Relaxed surfaces of SiW (P4/nmm)

Miller indices refer to the conventional cell with roughly a = 3.2 Å, c = 5.5 Å. A slab's termination, or an adsorbate's site, needn't be the most stable one. Unless it was free, the lattice is the bulk crystal's, which may come from another functional.

A (110) slab (8 Si and 8 W atoms), relaxed in RPBE:
16
Lattice="4.5208 0 0 0 5.6466 0 0 0 21.5213" pbc="T T F"
Si 0 0.769 7.248
Si 2.26 4.877 7.248
W 2.26 2.066 7.489
W 0 3.581 7.489
Si 2.26 0.656 9.587
Si 0 4.991 9.587
W 0 1.972 9.67
W 2.26 3.674 9.67
Si 0 0.656 11.934
W 2.26 1.972 11.851
W 0 3.674 11.851
Si 2.26 4.991 11.934
W 0 2.066 14.032
W 2.26 3.581 14.032
Si 2.26 0.769 14.274
Si 0 4.877 14.274

A (110) slab with C added as an adsorbate (1 C, 16 Si and 16 W atoms), relaxed in RPBE with the first 16 atoms held:
33
Lattice="4.5208 5.6466 0 -4.5208 5.6466 0 0 0 21.5213" pbc="T T F"
Si 0 0.769 5.998
Si -2.26 4.877 5.998
Si 2.26 4.877 5.998
Si 0 6.416 5.998
W 0 3.581 6.239
W -2.26 7.712 6.239
W 2.26 7.712 6.239
W 0 9.228 6.239
Si 0 4.991 8.337
Si -2.26 6.302 8.337
Si 2.26 6.302 8.337
Si 0 10.638 8.337
W 0 1.972 8.42
W -2.26 3.674 8.42
W 2.26 3.674 8.42
W 0 7.619 8.42
W 0.019 3.677 10.637
Si -2.26 4.946 10.621
Si 2.261 5.023 10.621
W -2.26 7.617 10.612
W 2.261 7.609 10.607
W -0.019 9.323 10.637
Si 0.008 0.68 10.695
Si -0.008 6.327 10.695
W -2.26 3.492 12.782
W 2.261 3.861 12.827
W 0.196 2.018 12.867
Si -2.26 5.999 12.916
W -0.195 7.665 12.867
Si -0.057 4.869 13.007
Si 0.057 10.515 13.007
Si 2.261 6.532 13.122
C -2.26 7.672 13.68

A (110) slab (16 Si and 16 W atoms), relaxed in RPBE with the first 16 atoms held:
32
Lattice="4.5208 5.6466 0 -4.5208 5.6466 0 0 0 21.5213" pbc="T T F"
Si 0 0.769 5.998
Si -2.26 4.877 5.998
Si 2.26 4.877 5.998
Si 0 6.416 5.998
W 0 3.581 6.239
W -2.26 7.712 6.239
W 2.26 7.712 6.239
W 0 9.228 6.239
Si 0 4.991 8.337
Si -2.26 6.302 8.337
Si 2.26 6.302 8.337
Si 0 10.638 8.337
W 0 1.972 8.42
W -2.26 3.674 8.42
W 2.26 3.674 8.42
W 0 7.619 8.42
W 0 3.673 10.601
W -2.26 7.619 10.601
W 2.261 7.617 10.601
W 0 9.32 10.601
Si 0 0.654 10.684
Si -2.26 4.991 10.684
Si 2.261 4.989 10.685
Si 0 6.301 10.684
W 0.001 2.066 12.781
W -2.26 3.577 12.78
W 2.261 3.579 12.784
W -0.001 7.713 12.781
Si 0 4.873 13.027
Si -2.26 6.42 13.023
Si 2.261 6.416 13.025
Si 0 10.52 13.027

A (110) slab with O added as an adsorbate (1 O, 16 Si and 16 W atoms), relaxed in RPBE with the first 16 atoms held:
33
Lattice="4.5208 5.6466 0 -4.5208 5.6466 0 0 0 21.5213" pbc="T T F"
Si 0 0.769 5.998
Si -2.26 4.877 5.998
Si 2.26 4.877 5.998
Si 0 6.416 5.998
W 0 3.581 6.239
W -2.26 7.712 6.239
W 2.26 7.712 6.239
W 0 9.228 6.239
Si 0 4.991 8.337
Si -2.26 6.302 8.337
Si 2.26 6.302 8.337
Si 0 10.638 8.337
W 0 1.972 8.42
W -2.26 3.674 8.42
W 2.26 3.674 8.42
W 0 7.619 8.42
W -0.011 3.675 10.598
W -2.268 7.611 10.63
W 2.256 7.608 10.598
W -0.001 9.328 10.595
Si -0.004 0.654 10.68
Si -2.265 4.985 10.675
Si 2.253 4.976 10.677
Si -0.003 6.297 10.667
W 0.073 7.705 12.749
W -0.012 2.01 12.796
W -2.206 3.614 12.793
W 2.251 3.562 12.798
Si 0.053 4.916 12.993
Si 2.265 6.381 12.992
Si -0.026 10.444 13.016
Si -2.076 6.361 13.104
O -2.996 7.48 14.136

A (110) slab with O added as an adsorbate (1 O, 16 Si and 16 W atoms), relaxed in RPBE with the first 16 atoms held:
33
Lattice="4.5208 5.6466 0 -4.5208 5.6466 0 0 0 21.5213" pbc="T T F"
Si 0 0.769 5.998
Si -2.26 4.877 5.998
Si 2.26 4.877 5.998
Si 0 6.416 5.998
W 0 3.581 6.239
W -2.26 7.712 6.239
W 2.26 7.712 6.239
W 0 9.228 6.239
Si 0 4.991 8.337
Si -2.26 6.302 8.337
Si 2.26 6.302 8.337
Si 0 10.638 8.337
W 0 1.972 8.42
W -2.26 3.674 8.42
W 2.26 3.674 8.42
W 0 7.619 8.42
W 0.024 3.677 10.628
Si -2.26 4.936 10.626
W -2.26 7.58 10.63
W 2.26 7.623 10.602
W -0.024 9.324 10.628
Si -0.012 0.667 10.68
Si 2.26 5.01 10.653
Si 0.012 6.313 10.68
W 0.095 2.005 12.818
W -2.26 3.503 12.775
W 2.26 3.678 12.78
W -0.095 7.652 12.818
Si -2.26 6.147 12.864
Si -0.026 4.868 13.03
Si 2.26 6.424 13.042
Si 0.026 10.514 13.03
O -2.26 7.497 14.026

A (110) slab with O added as an adsorbate (1 O, 16 Si and 16 W atoms), relaxed in RPBE with the first 16 atoms held:
33
Lattice="4.5208 5.6466 0 -4.5208 5.6466 0 0 0 21.5213" pbc="T T F"
Si 0 0.769 5.998
Si -2.26 4.877 5.998
Si 2.26 4.877 5.998
Si 0 6.416 5.998
W 0 3.581 6.239
W -2.26 7.712 6.239
W 2.26 7.712 6.239
W 0 9.228 6.239
Si 0 4.991 8.337
Si -2.26 6.302 8.337
Si 2.26 6.302 8.337
Si 0 10.638 8.337
W 0 1.972 8.42
W -2.26 3.674 8.42
W 2.26 3.674 8.42
W 0 7.619 8.42
W 0.019 3.673 10.618
W -2.26 7.608 10.591
W 2.26 7.6 10.617
W -0.019 9.32 10.618
Si -0.009 0.668 10.665
Si -2.26 4.986 10.658
Si 2.26 4.964 10.72
Si 0.009 6.314 10.665
W 0.062 2.062 12.773
W -2.26 3.57 12.767
W -0.062 7.708 12.773
Si -0.109 4.95 12.93
Si 0.109 10.596 12.93
Si -2.26 6.392 12.956
Si 2.26 6.545 13.075
W 2.26 3.73 13.201
O 2.26 3.841 14.943
